Relaxed structures from a DFT study of atomic Si adsorbed on Ru(0001)

They can include metastable forms and reference structures, such as a clean host or a free molecule. Learned potentials proposed many of the starting structures, and made any amorphous part.

A slab (Ru64Si), relaxed in rev-vdW-DF2 with the first 32 atoms held:
65
Lattice="10.8425 0 0 -5.4212 9.3898 0 0 0 22.5" pbc="T T F"
Ru 0 1.565 6
Ru 2.711 1.565 6
Ru 5.421 1.565 6
Ru 8.132 1.565 6
Ru -1.355 3.912 6
Ru 1.355 3.912 6
Ru 4.066 3.912 6
Ru 6.777 3.912 6
Ru -2.711 6.26 6
Ru 0 6.26 6
Ru 2.711 6.26 6
Ru 5.421 6.26 6
Ru -4.066 8.607 6
Ru -1.355 8.607 6
Ru 1.355 8.607 6
Ru 4.066 8.607 6
Ru 1.355 0.783 8.138
Ru 4.066 0.783 8.138
Ru 6.777 0.783 8.138
Ru 9.487 0.783 8.138
Ru 0 3.13 8.138
Ru 2.711 3.13 8.138
Ru 5.421 3.13 8.138
Ru 8.132 3.13 8.138
Ru -1.355 5.477 8.138
Ru 1.355 5.477 8.138
Ru 4.066 5.477 8.138
Ru 6.777 5.477 8.138
Ru -2.711 7.825 8.138
Ru 0 7.825 8.138
Ru 2.711 7.825 8.138
Ru 5.421 7.825 8.138
Ru 0.008 1.562 10.269
Ru 2.719 1.565 10.266
Ru 5.427 1.561 10.27
Ru 8.135 1.569 10.268
Ru -1.344 3.911 10.28
Ru 1.355 3.913 10.28
Ru 4.07 3.905 10.266
Ru 6.786 3.906 10.265
Ru -2.705 6.257 10.266
Ru 0.007 6.251 10.28
Ru 2.717 6.255 10.269
Ru 5.427 6.255 10.269
Ru -4.059 8.605 10.269
Ru -1.345 8.603 10.265
Ru 1.354 8.603 10.268
Ru 4.071 8.604 10.268
Ru 1.36 0.783 12.334
Ru 9.486 0.783 12.334
Ru 0.001 3.116 12.334
Ru 2.694 3.14 12.333
Ru 8.157 3.141 12.333
Ru -1.361 5.481 12.333
Ru 1.368 5.483 12.334
Ru 4.068 5.473 12.334
Ru 6.78 5.477 12.334
Ru -2.709 7.822 12.334
Ru 0.003 7.798 12.333
Ru 2.709 7.825 12.334
Ru 5.423 7.824 12.328
Ru 3.965 0.721 12.38
Ru 6.878 0.724 12.377
Ru 5.424 3.248 12.38
Si 5.421 1.565 14.033

A slab (Ru64Si), relaxed in rev-vdW-DF2 with the first 32 atoms held:
65
Lattice="10.8425 0 0 -5.4212 9.3898 0 0 0 22.5" pbc="T T F"
Ru 0 1.565 6
Ru 2.711 1.565 6
Ru 5.421 1.565 6
Ru 8.132 1.565 6
Ru -1.355 3.912 6
Ru 1.355 3.912 6
Ru 4.066 3.912 6
Ru 6.777 3.912 6
Ru -2.711 6.26 6
Ru 0 6.26 6
Ru 2.711 6.26 6
Ru 5.421 6.26 6
Ru -4.066 8.607 6
Ru -1.355 8.607 6
Ru 1.355 8.607 6
Ru 4.066 8.607 6
Ru 1.355 0.783 8.138
Ru 4.066 0.783 8.138
Ru 6.777 0.783 8.138
Ru 9.487 0.783 8.138
Ru 0 3.13 8.138
Ru 2.711 3.13 8.138
Ru 5.421 3.13 8.138
Ru 8.132 3.13 8.138
Ru -1.355 5.477 8.138
Ru 1.355 5.477 8.138
Ru 4.066 5.477 8.138
Ru 6.777 5.477 8.138
Ru -2.711 7.825 8.138
Ru 0 7.825 8.138
Ru 2.711 7.825 8.138
Ru 5.421 7.825 8.138
Ru 0.006 1.556 10.246
Ru -2.71 6.26 10.246
Ru 2.721 6.259 10.246
Ru 2.715 1.56 10.271
Ru 5.427 1.562 10.268
Ru 8.14 1.562 10.27
Ru -1.348 3.909 10.269
Ru 1.357 3.911 10.269
Ru 4.073 3.911 10.271
Ru 6.783 3.91 10.272
Ru 0.007 6.255 10.269
Ru 5.428 6.256 10.274
Ru -4.06 8.603 10.274
Ru -1.35 8.603 10.272
Ru 1.362 8.602 10.27
Ru 4.073 8.603 10.274
Ru 1.362 0.786 12.327
Ru 4.065 0.781 12.332
Ru 6.779 0.781 12.331
Ru 9.483 0.782 12.328
Ru 2.727 3.12 12.334
Ru 5.422 3.132 12.332
Ru 8.118 3.121 12.335
Ru 4.067 5.47 12.327
Ru 6.777 5.47 12.327
Ru -2.703 7.828 12.327
Ru 0.001 7.842 12.335
Ru 2.709 7.829 12.328
Ru 5.422 7.825 12.331
Ru 0.004 3.081 12.39
Ru -1.394 5.5 12.386
Ru 1.4 5.499 12.39
Si 0.004 4.693 14.143
